Relaxed structures from a DFT study of these cases:
- an O vacancy with added Se near the interface of amorphous Al2O3 on amorphous InGaZnO4
- an O vacancy near the interface of amorphous Al2O3 on amorphous InGaZnO4

They can include metastable forms and reference structures, such as a clean host or a free molecule. Learned potentials proposed many of the starting structures, and made any amorphous part.

A periodic cell (Al52Ga20In20O157SeZn20, charge +3, net moment 1 μB), relaxed in r2SCAN:
270
Lattice="11 0 0 0 11 0 0 0 25.6374" pbc="T T T"
O 7.536 9.475 0.233
O 0.245 9.917 0.22
Ga 8.279 3.732 0.307
In 2.554 3.969 0.505
Zn 6.948 0.255 0.722
Zn 3.535 0.559 0.704
O 5.664 7.187 0.663
In 9.38 9.093 1.042
Ga 5.68 5.306 1.065
O 8.94 5.323 1.063
In 10.914 6.143 1.136
In 3.548 7.507 1.111
O 5.846 3.248 1.173
O 1.369 7.724 1.151
O 3.828 5.38 1.367
O 9.094 2.666 1.609
Zn 0.001 2.92 1.648
O 0.4 0.981 1.734
O 3.107 2.215 1.683
O 3.284 9.891 1.699
Zn 1.413 9.656 1.818
O 0.918 4.531 2.171
O 5.796 0.318 2.405
O 8.726 10.642 2.417
O 9.621 7.545 2.528
Ga 5.737 2.156 2.57
O 6.393 5.603 2.854
Zn 8.427 5.824 2.908
Ga 10.301 0.346 3.038
O 4.281 7.744 3.112
Ga 2.849 2.083 3.469
Zn 8.84 2.941 3.489
O 0.332 9.761 3.465
In 4.219 9.931 3.554
O 7.122 2.188 3.812
O 1.058 6.76 3.791
O 4.592 2.759 3.923
Zn 4.971 4.767 3.937
Ga 1.331 4.921 3.975
Ga 10.7 7.997 3.957
In 7.327 10.964 4.099
O 9.385 4.609 4.235
O 1.563 3.058 4.266
Zn 2.886 7.164 4.33
In 6.04 7.39 4.269
O 2.918 0.508 4.446
O 10.05 1.503 4.449
O 3.204 5.221 4.599
O 5.96 9.461 4.558
O 7.926 6.969 4.998
Zn 1.464 10.17 5.014
O 2.927 8.93 5.128
Ga 5.879 2.551 5.449
O 8.715 10.069 5.412
O 6.228 4.381 5.516
Zn 0.174 2.925 5.597
O 10.667 8.198 5.765
In 8.335 5.079 5.938
O 6.749 1.022 5.96
O 0.885 4.919 5.977
O 5.027 6.927 6.099
In 9.687 0.564 6.402
In 2.849 4.156 6.442
Zn 2.988 0.997 6.491
O 4.316 2.487 6.592
In 8.662 8.289 6.556
Zn 0.343 6.608 6.698
O 0.689 10.798 6.666
In 3.917 8.442 6.91
O 1.671 2.438 7.015
O 9.833 2.627 7.027
Zn 5.717 5.492 7.279
O 4.202 10.591 7.283
O 9.444 6.393 7.365
O 1.786 7.8 7.573
In 6.444 10.922 7.655
O 7.517 4.465 7.788
O 7.076 8.913 7.792
Ga 0.793 9.375 7.818
O 4.097 4.616 8.092
O 8.509 0.486 8.179
In 8.182 2.624 8.531
Ga 4.54 2.772 8.503
O 6.181 1.92 8.636
In 0.35 2.905 8.593
O 10.132 9.174 8.65
Zn 8.621 5.584 8.974
O 4.227 8.508 9.024
O 6.018 6.255 9.154
O 1.999 9.919 9.229
Ga 3.927 10.441 9.162
O 3.474 1.351 9.425
Zn 2.361 7.88 9.548
O 9.655 3.905 9.598
In 6.33 8.268 9.629
O 10.921 1.272 9.813
O 1.893 3.675 9.769
O 5.748 10.485 9.829
In 9.357 10.97 10.038
Ga 4.782 5.328 10.124
Ga 10.021 7.982 10.086
Zn 1.602 0.488 10.177
O 0.592 7.083 10.207
O 8.401 7.09 10.227
O 4.747 3.484 10.349
Zn 6.198 1.373 10.567
O 8.144 1.656 10.621
O 3.256 6.425 10.614
In 1.403 5.332 10.873
Ga 3.133 2.704 10.957
O 9.857 9.383 11.354
In 9.5 3 11.587
O 2.116 1.365 11.779
O 3.293 9.277 11.809
O 5.486 5.971 11.873
Zn 7.57 6.287 11.889
Ga 4.261 7.537 11.892
O 5.893 8.548 11.914
O 0.214 4.16 12.139
O 5.121 1.232 12.166
O 2.908 4.066 12.327
Zn 4.944 10.328 12.262
O 8.241 4.522 12.407
O 10.071 1.254 12.767
Ga 0.877 1.034 13.083
Ga 9.835 8.741 13.101
O 8.261 7.687 13.191
Al 1.488 3.871 13.33
Zn 4.285 5.111 13.274
Ga 2.244 8.943 13.326
O 0.542 7.911 13.425
O 3.382 7.259 13.481
Ga 5.749 1.974 13.691
Ga 6.683 8.476 13.734
O 5.616 3.809 13.78
Al 7.367 4.05 13.844
O 1.328 10.508 13.926
O 7.609 2.26 13.968
O 6.201 10.232 14.01
O 1.141 2.442 14.225
O 1.562 5.257 14.363
O 9.493 9.822 14.532
Se 10.066 4.413 14.597
In 9.101 0.92 14.691
Al 0.715 6.784 14.821
O 7.388 5.469 14.96
O 3.15 9.25 15.023
O 5.746 7.621 15.191
O 4.16 5.706 15.307
Al 3.74 7.566 15.338
O 5.146 1.425 15.375
Al 6.056 10.907 15.643
O 10.208 7.123 15.71
Al 1.899 10.328 15.699
O 2.877 3.392 15.865
Al 2.562 5.145 15.929
Al 5.813 5.671 15.852
O 2.061 6.978 15.94
Al 9.81 8.887 16.042
Al 1.184 2.433 16.051
O 0.067 4.103 16.127
Al 8.557 6.398 16.105
O 7.716 0.179 16.198
O 10.317 1.763 16.225
O 2.08 0.945 16.313
O 8.163 8.188 16.323
Al 4.418 2.724 16.44
O 0.41 9.588 16.414
O 5.635 4.05 16.74
O 5.463 9.727 16.776
Al 9.563 3.251 16.948
Al 6.489 8.223 16.929
O 8.75 4.909 17.108
O 7.868 2.605 17.282
O 6.671 6.364 17.311
O 4.061 7.637 17.31
Al 7.138 4.153 17.668
O 2.464 5.172 17.736
O 2.665 10.082 17.653
Al 7.8 0.939 17.802
Al 4.169 9.293 17.883
O 4.149 1.897 17.957
O 1.303 2.565 18.026
Al 0.913 9.497 18.136
Al 2.506 0.978 18.162
Al 2.723 6.848 18.236
O 1.325 7.842 18.563
O 10.161 8.99 18.63
O 6.361 0.424 18.662
O 9.275 0.659 18.742
O 9.996 3.277 18.667
Al 1.25 4.277 18.68
O 6.737 8.465 18.706
O 0.839 0.164 18.869
Al 10.79 1.707 18.907
O 0.041 5.55 18.857
Al 7.165 6.735 19.127
O 8.91 6.698 19.238
O 7.388 4.656 19.337
Al 9.371 4.903 19.301
Al 10.668 7.295 19.255
Al 5.017 1.443 19.505
O 4.509 9.29 19.648
Al 9.432 10.175 19.715
Al 6.327 9.899 19.845
O 3.248 0.8 19.907
O 3.424 6.674 19.886
O 1.937 4.161 20.335
O 5.911 6.339 20.321
O 5.908 2.743 20.454
O 0.453 1.858 20.562
O 7.939 10.14 20.554
Al 4.801 7.701 20.735
Al 0.978 0.119 20.788
Al 6.09 4.574 20.806
O 2.022 9.662 20.839
O 5.496 0.298 20.909
O 9.719 4.661 21.015
O 0.047 7.373 20.987
Al 3.716 10.384 20.998
Al 2.942 5.457 21.06
O 10.414 10.343 21.119
Al 1.331 2.976 21.53
O 6.165 8.72 21.454
O 4.352 4.549 21.656
Al 6.54 1.61 21.835
Al 1.607 8.102 21.772
Al 0.017 5.733 21.877
O 3.584 8.196 21.999
O 1.804 6.244 22.144
Al 7.536 9.569 22.183
O 8.204 2.305 22.255
O 7.132 4.832 22.304
Al 8.789 4.139 22.431
O 2.696 2.405 22.532
O 1.01 0.372 22.586
O 0.479 3.986 22.65
O 3.836 10.87 22.799
Al 10.571 10.196 22.912
O 6.946 0.073 23.028
Al 4.122 3.356 22.952
O 9.023 9.048 23.017
O 5.576 2.369 23.148
O 9.766 5.901 23.156
O 0.716 8.779 23.273
Al 2.464 0.814 23.353
O 4.978 6.413 23.613
Al 4.117 7.894 23.643
Al 6.538 5.75 23.712
Al 9.249 7.435 23.794
Al 5.321 10.812 23.788
Al 8.667 1.687 23.875
O 9.974 0.518 24.19
O 9.295 3.504 24.189
O 7.542 7.152 24.199
O 5.343 9.1 24.249
Al 0.076 3.948 24.334
O 4.041 3.475 24.714
O 2.817 8.069 24.795
O 2.134 0.539 25.013
Al 5.699 2.64 25.035
Al 1.025 8.381 25.02
O 6.676 4.595 25.086
O 7.486 1.942 25.199
O 0.985 5.167 25.201
Al 6.532 8.212 25.214
O 5.184 0.802 25.27
O 0.574 2.593 25.348
O 10.238 7.661 25.254
Al 0.418 0.759 25.505

A periodic cell (Al52Ga20In20O157SeZn20, charge +4, net moment 2 μB), relaxed in r2SCAN:
270
Lattice="11 0 0 0 11 0 0 0 25.6374" pbc="T T T"
O 7.539 9.47 0.242
O 0.246 9.916 0.219
Ga 8.273 3.724 0.307
In 2.556 3.968 0.504
O 5.642 7.17 0.619
Zn 6.966 0.254 0.745
Zn 3.543 0.556 0.711
In 9.384 9.095 1.046
Ga 5.681 5.302 1.058
O 8.935 5.319 1.051
In 10.912 6.143 1.14
In 3.544 7.503 1.113
O 5.872 3.257 1.174
O 1.372 7.723 1.153
O 3.83 5.372 1.38
O 9.099 2.665 1.609
O 0.406 0.985 1.736
O 3.123 2.22 1.683
Zn 0.003 2.924 1.65
O 3.28 9.892 1.701
Zn 1.41 9.659 1.82
O 0.916 4.535 2.177
O 5.786 0.325 2.415
O 8.709 10.659 2.404
O 9.615 7.545 2.529
Ga 5.722 2.165 2.568
O 6.392 5.624 2.843
Zn 8.419 5.83 2.891
Ga 10.286 0.359 3.025
O 4.283 7.753 3.109
Ga 2.844 2.096 3.466
Zn 8.83 2.957 3.483
O 0.314 9.77 3.457
In 4.214 9.942 3.553
O 7.112 2.205 3.807
O 1.05 6.774 3.798
O 4.585 2.78 3.921
Zn 4.956 4.789 3.911
Ga 1.329 4.937 3.975
Ga 10.689 8.008 3.959
In 7.311 10.979 4.096
O 9.38 4.624 4.229
O 1.573 3.077 4.279
Zn 2.879 7.183 4.325
In 6.036 7.407 4.268
O 2.913 0.523 4.445
O 10.047 1.52 4.436
O 3.199 5.243 4.599
O 5.945 9.478 4.577
O 7.919 6.993 5
Zn 1.452 10.19 4.997
O 2.915 8.948 5.125
Ga 5.877 2.576 5.436
O 8.704 10.08 5.397
O 6.216 4.409 5.503
Zn 0.165 2.945 5.585
O 10.662 8.222 5.769
In 8.325 5.101 5.923
O 6.749 1.052 5.959
O 0.878 4.932 5.982
O 5.02 6.949 6.099
In 9.679 0.578 6.375
In 2.845 4.17 6.431
Zn 2.983 1.013 6.474
O 4.313 2.506 6.589
In 8.651 8.31 6.55
Zn 0.334 6.624 6.687
O 0.683 10.823 6.656
In 3.908 8.463 6.902
O 1.673 2.451 7.015
O 9.832 2.635 7.016
Zn 5.708 5.504 7.256
O 4.196 10.614 7.291
O 9.432 6.416 7.359
O 1.777 7.82 7.572
In 6.424 10.944 7.641
O 7.507 4.473 7.771
O 7.073 8.949 7.802
Ga 0.786 9.394 7.796
O 4.091 4.63 8.1
O 8.499 0.506 8.153
In 8.171 2.635 8.501
Ga 4.529 2.778 8.493
O 6.168 1.923 8.633
In 0.345 2.911 8.574
O 10.122 9.2 8.631
Zn 8.606 5.596 8.953
O 4.211 8.525 9.019
O 6.013 6.269 9.135
O 1.976 9.948 9.23
Ga 3.904 10.457 9.165
O 3.452 1.369 9.437
Zn 2.346 7.903 9.54
O 9.655 3.927 9.569
In 6.313 8.277 9.614
O 1.879 3.683 9.771
O 10.893 1.324 9.866
O 5.707 10.501 9.879
In 9.346 10.976 9.992
Ga 4.757 5.334 10.072
Ga 10.004 7.997 10.052
Zn 1.579 0.514 10.188
O 0.578 7.111 10.207
O 8.39 7.103 10.207
O 4.742 3.49 10.346
Zn 6.189 1.419 10.565
O 8.138 1.66 10.606
O 3.24 6.431 10.596
In 1.374 5.35 10.837
Ga 3.126 2.717 10.943
O 9.843 9.4 11.325
In 9.515 2.994 11.526
O 2.086 1.408 11.8
O 5.484 5.973 11.842
Zn 7.566 6.278 11.847
O 3.298 9.286 11.789
Ga 4.247 7.535 11.869
O 5.885 8.537 11.905
O 0.201 4.179 12.137
O 5.136 1.246 12.179
Zn 4.989 10.337 12.153
O 2.911 4.091 12.324
O 8.254 4.511 12.378
O 10.058 1.29 12.806
Ga 9.818 8.734 13.049
Ga 0.858 1.037 13.103
Zn 4.307 5.121 13.229
O 8.254 7.678 13.161
Al 1.497 3.862 13.287
Ga 2.268 8.982 13.307
O 0.552 7.953 13.399
O 3.364 7.252 13.464
Ga 5.751 1.97 13.711
Ga 6.675 8.469 13.706
O 5.597 3.804 13.768
Al 7.336 4.072 13.786
O 1.339 10.525 13.948
O 7.619 2.304 14.014
O 6.231 10.232 13.999
O 1.127 2.471 14.249
O 1.418 5.236 14.38
O 9.499 9.789 14.508
In 9.04 0.861 14.669
Se 10.22 4.273 14.662
Al 0.753 6.865 14.792
O 7.388 5.447 14.932
O 3.156 9.239 15.018
O 5.75 7.603 15.176
O 4.151 5.684 15.278
Al 3.76 7.558 15.319
O 5.137 1.41 15.387
O 10.175 7.007 15.6
Al 6.038 10.879 15.635
Al 1.899 10.292 15.72
Al 5.809 5.638 15.828
O 2.86 3.386 15.882
Al 2.567 5.148 15.946
O 2.082 6.962 15.904
Al 9.812 8.822 15.984
O 10.263 1.8 16.148
Al 1.206 2.417 16.09
Al 8.502 6.349 16.129
O 7.7 0.137 16.2
O 0.059 4.083 16.198
O 2.05 0.913 16.339
O 8.189 8.152 16.329
O 0.41 9.495 16.41
Al 4.404 2.698 16.463
O 5.61 4.036 16.743
O 5.456 9.691 16.763
Al 6.502 8.206 16.923
Al 9.491 3.173 17.021
O 8.716 4.82 17.06
O 7.805 2.538 17.32
O 6.705 6.339 17.275
O 4.071 7.601 17.316
O 2.66 10.036 17.649
Al 7.106 4.101 17.683
O 2.488 5.166 17.747
Al 7.772 0.868 17.82
Al 4.177 9.261 17.892
O 4.123 1.867 17.978
O 1.271 2.555 18.039
Al 2.497 0.924 18.194
Al 0.912 9.443 18.158
Al 2.772 6.822 18.296
O 1.337 7.777 18.551
O 6.329 0.364 18.665
O 9.279 0.601 18.719
O 9.92 3.204 18.718
Al 1.3 4.258 18.709
O 6.753 8.431 18.698
O 10.188 8.939 18.674
O 0.837 0.139 18.865
O 0.039 5.474 18.853
Al 10.776 1.673 18.957
Al 7.176 6.703 19.123
O 8.924 6.641 19.204
O 7.388 4.627 19.335
Al 9.37 4.849 19.343
Al 10.681 7.235 19.259
Al 5 1.389 19.532
O 4.518 9.241 19.651
Al 9.439 10.133 19.727
O 3.242 0.729 19.928
O 3.442 6.647 19.937
Al 6.327 9.858 19.861
O 5.92 6.305 20.31
O 1.961 4.143 20.36
O 5.908 2.705 20.45
O 0.473 1.837 20.58
O 7.942 10.117 20.555
Al 0.992 0.091 20.798
Al 6.09 4.539 20.813
Al 4.83 7.665 20.771
O 1.989 9.609 20.807
O 5.502 0.255 20.927
O 9.727 4.636 21.046
O 0.053 7.318 20.987
Al 3.705 10.285 21.04
Al 2.959 5.432 21.11
O 10.411 10.347 21.13
O 6.194 8.683 21.455
Al 1.344 2.956 21.554
O 4.367 4.51 21.667
Al 6.548 1.578 21.837
Al 1.592 8.082 21.78
Al 0.03 5.708 21.913
O 3.603 8.273 21.99
O 1.828 6.248 22.176
Al 7.548 9.554 22.194
O 8.205 2.29 22.255
O 7.132 4.817 22.302
O 2.705 2.381 22.543
Al 8.778 4.117 22.45
O 1.034 0.336 22.589
O 0.51 3.985 22.665
O 3.843 10.856 22.818
Al 10.575 10.186 22.923
O 6.967 0.061 23.036
Al 4.134 3.321 22.962
O 9.034 9.034 23.023
O 5.581 2.329 23.154
O 9.777 5.886 23.181
O 0.713 8.759 23.273
Al 2.474 0.795 23.368
O 4.98 6.442 23.509
Al 4.123 7.924 23.64
Al 6.527 5.756 23.696
Al 9.252 7.422 23.808
Al 5.335 10.825 23.799
Al 8.668 1.669 23.876
O 9.985 0.513 24.187
O 9.3 3.489 24.186
O 7.539 7.148 24.194
O 5.357 9.109 24.25
Al 0.074 3.95 24.345
O 4.054 3.471 24.717
O 2.821 8.068 24.791
O 2.138 0.537 25.026
Al 5.71 2.638 25.042
Al 1.028 8.375 25.025
O 6.663 4.593 25.065
O 7.494 1.939 25.203
O 0.988 5.169 25.208
Al 6.539 8.214 25.213
O 5.196 0.803 25.288
O 10.239 7.658 25.264
O 0.581 2.594 25.351
Al 0.423 0.759 25.51

A periodic cell (Al52Ga20In20O157SeZn20, charge +2, net moment 2 μB), relaxed in r2SCAN:
270
Lattice="11 0 0 0 11 0 0 0 25.6374" pbc="T T T"
O 7.54 9.456 0.238
O 0.264 9.901 0.217
Ga 8.289 3.71 0.296
In 2.559 3.946 0.485
Zn 6.946 0.238 0.709
Zn 3.548 0.544 0.696
O 5.679 7.168 0.67
In 9.389 9.083 1.034
Ga 5.686 5.284 1.059
O 8.942 5.299 1.067
In 10.915 6.127 1.139
In 3.56 7.485 1.109
O 5.835 3.229 1.164
O 1.377 7.705 1.157
O 3.832 5.358 1.356
O 9.094 2.646 1.609
Zn 0 2.904 1.637
O 0.405 0.967 1.728
O 3.106 2.199 1.678
O 3.291 9.879 1.697
Zn 1.42 9.64 1.817
O 0.911 4.512 2.175
O 5.797 0.301 2.401
O 8.731 10.624 2.418
O 9.614 7.529 2.526
Ga 5.738 2.14 2.564
O 6.39 5.581 2.854
Zn 8.423 5.806 2.907
Ga 10.304 0.334 3.032
O 4.281 7.725 3.111
Ga 2.842 2.066 3.462
Zn 8.835 2.926 3.486
O 0.33 9.744 3.46
In 4.219 9.916 3.553
O 7.12 2.169 3.809
O 1.049 6.746 3.784
O 4.588 2.739 3.914
Zn 4.966 4.748 3.936
Ga 1.325 4.906 3.972
Ga 10.69 7.982 3.954
In 7.327 10.948 4.096
O 9.371 4.592 4.242
O 1.569 3.044 4.276
Zn 2.877 7.147 4.318
In 6.034 7.369 4.275
O 2.908 0.49 4.437
O 10.05 1.487 4.447
O 3.197 5.208 4.591
O 5.96 9.442 4.551
O 7.919 6.953 5.004
Zn 1.459 10.15 5.01
O 2.922 8.911 5.119
Ga 5.856 2.53 5.449
O 8.709 10.058 5.418
O 6.215 4.357 5.517
Zn 0.156 2.919 5.592
O 10.652 8.177 5.76
In 8.316 5.06 5.945
O 6.721 0.999 5.951
O 0.872 4.908 5.964
O 5.023 6.908 6.109
In 9.683 0.554 6.408
In 2.832 4.133 6.431
Zn 2.956 0.981 6.496
O 4.292 2.461 6.585
In 8.655 8.274 6.565
Zn 0.328 6.593 6.702
O 0.685 10.779 6.66
In 3.901 8.423 6.907
O 1.639 2.425 7.012
O 9.8 2.626 7.015
Zn 5.694 5.476 7.308
O 4.175 10.573 7.272
O 9.433 6.369 7.371
O 1.771 7.789 7.566
In 6.426 10.904 7.649
O 7.488 4.465 7.797
O 7.052 8.888 7.782
Ga 0.78 9.365 7.826
O 4.069 4.594 8.073
O 8.485 0.473 8.168
In 8.15 2.61 8.53
Ga 4.511 2.764 8.505
O 6.152 1.913 8.637
In 0.318 2.894 8.595
O 10.112 9.154 8.638
Zn 8.604 5.568 8.99
O 4.209 8.5 9.014
O 5.986 6.236 9.194
O 1.985 9.896 9.236
Ga 3.91 10.433 9.153
O 3.452 1.336 9.414
Zn 2.349 7.865 9.545
O 9.614 3.872 9.598
In 6.3 8.261 9.629
O 10.915 1.211 9.737
O 1.859 3.674 9.759
O 5.741 10.468 9.796
In 9.336 10.956 10.034
Ga 10.003 7.977 10.092
Zn 1.589 0.468 10.186
Ga 4.776 5.319 10.203
O 0.569 7.069 10.192
O 8.374 7.101 10.211
O 4.703 3.474 10.356
Zn 6.167 1.337 10.569
O 8.114 1.621 10.613
O 3.236 6.431 10.615
In 1.399 5.334 10.882
Ga 3.085 2.714 10.961
O 9.834 9.378 11.353
In 9.409 2.992 11.608
O 2.091 1.364 11.769
O 3.273 9.262 11.842
O 5.424 5.965 11.929
Zn 7.493 6.351 11.873
Ga 4.228 7.525 11.932
O 5.869 8.533 11.934
O 0.16 4.142 12.095
O 5.103 1.196 12.169
O 7.995 4.499 12.207
O 2.83 4.096 12.313
Zn 4.911 10.302 12.341
O 10.07 1.271 12.754
Ga 0.875 1.053 13.107
Ga 9.808 8.765 13.12
O 8.233 7.698 13.198
Al 1.409 3.881 13.334
Ga 2.201 8.923 13.346
Zn 4.173 5.111 13.377
O 0.508 7.916 13.42
O 3.322 7.217 13.499
Ga 5.725 1.963 13.688
O 5.539 3.79 13.766
Al 7.287 4.075 13.775
Ga 6.652 8.457 13.783
O 7.588 2.282 13.894
O 1.321 10.514 13.923
O 6.186 10.216 14.044
O 1.176 2.452 14.232
Se 9.819 4.59 14.23
O 1.469 5.259 14.351
O 9.481 9.877 14.528
In 9.115 1.01 14.703
Al 0.659 6.778 14.826
O 7.3 5.487 14.919
O 3.096 9.205 15.038
O 5.683 7.601 15.205
O 5.184 1.418 15.383
O 4.068 5.678 15.374
Al 3.654 7.51 15.382
O 10.168 7.188 15.684
Al 1.886 10.338 15.699
Al 6.092 10.914 15.676
O 2.953 3.37 15.861
Al 5.744 5.657 15.878
Al 2.371 5.064 16.029
Al 8.538 6.431 16.004
O 1.975 6.943 15.982
Al 9.773 8.935 16.047
O 10.39 1.912 16.134
Al 1.276 2.472 16.076
O 7.757 0.225 16.202
O 2.113 0.94 16.304
O 8.104 8.217 16.257
Al 4.469 2.724 16.449
O 0.386 9.624 16.417
O 0.549 4.149 16.557
O 5.701 4.027 16.733
O 5.466 9.736 16.794
Al 9.808 3.443 16.88
Al 6.452 8.204 16.925
O 8.833 4.992 17.035
O 8.037 2.674 17.238
O 6.669 6.354 17.305
O 4.036 7.644 17.317
Al 7.243 4.18 17.601
O 2.66 10.085 17.658
Al 7.872 1.029 17.789
O 2.557 5.166 17.828
O 4.208 1.866 17.946
Al 4.159 9.295 17.888
O 1.405 2.433 18.147
Al 0.909 9.5 18.131
Al 2.544 0.97 18.176
Al 2.717 6.843 18.271
Al 1.13 4.262 18.49
O 1.337 7.873 18.603
O 10.136 8.995 18.603
O 6.44 0.461 18.652
O 9.325 0.705 18.746
O 10.136 3.345 18.658
O 6.739 8.455 18.694
O 0.831 0.108 18.933
Al 10.855 1.72 18.934
O 0.035 5.628 18.874
Al 7.174 6.729 19.118
O 7.438 4.653 19.296
Al 9.402 4.941 19.328
O 8.902 6.725 19.313
Al 10.662 7.328 19.281
Al 5.061 1.438 19.488
O 4.535 9.295 19.647
Al 9.463 10.206 19.701
Al 6.361 9.903 19.816
O 3.3 0.785 19.905
O 3.439 6.707 19.911
O 1.854 4.182 20.277
O 5.925 6.322 20.311
O 5.943 2.74 20.449
O 7.966 10.138 20.538
O 0.425 1.817 20.625
Al 4.819 7.693 20.738
Al 0.971 0.087 20.818
Al 6.105 4.563 20.779
O 5.542 0.291 20.899
O 2.051 9.659 20.878
O 9.735 4.646 21.029
Al 2.919 5.421 20.99
O 0.056 7.382 21.015
Al 3.74 10.381 20.995
O 10.414 10.299 21.14
O 6.195 8.707 21.449
Al 1.332 2.995 21.482
O 4.344 4.529 21.615
Al 6.558 1.604 21.823
Al 1.636 8.084 21.775
Al 0.048 5.719 21.867
O 3.617 8.2 22.014
O 1.834 6.229 22.131
Al 7.563 9.562 22.163
O 8.219 2.291 22.255
O 7.144 4.816 22.294
Al 8.801 4.12 22.43
O 2.692 2.391 22.499
O 1.012 0.321 22.624
O 0.504 3.978 22.652
O 3.862 10.878 22.795
Al 4.12 3.342 22.917
Al 10.581 10.157 22.927
O 6.974 0.062 23.032
O 9.027 9.027 23.032
O 5.585 2.362 23.135
O 9.798 5.878 23.168
Al 2.473 0.809 23.341
O 0.725 8.739 23.288
O 4.993 6.391 23.63
Al 4.133 7.873 23.647
Al 6.553 5.728 23.704
Al 9.267 7.411 23.792
Al 5.341 10.794 23.778
Al 8.668 1.657 23.869
O 9.973 0.495 24.208
O 9.303 3.485 24.19
O 7.56 7.122 24.205
Al 0.082 3.945 24.324
O 5.356 9.083 24.253
O 4.04 3.455 24.689
O 2.833 8.048 24.803
O 2.151 0.544 25.01
Al 5.701 2.63 25.017
Al 1.039 8.356 25.025
O 6.683 4.57 25.08
O 7.489 1.929 25.196
O 0.991 5.157 25.208
Al 6.545 8.187 25.209
O 5.197 0.787 25.262
O 0.58 2.587 25.345
O 10.242 7.643 25.265
Al 0.43 0.746 25.491
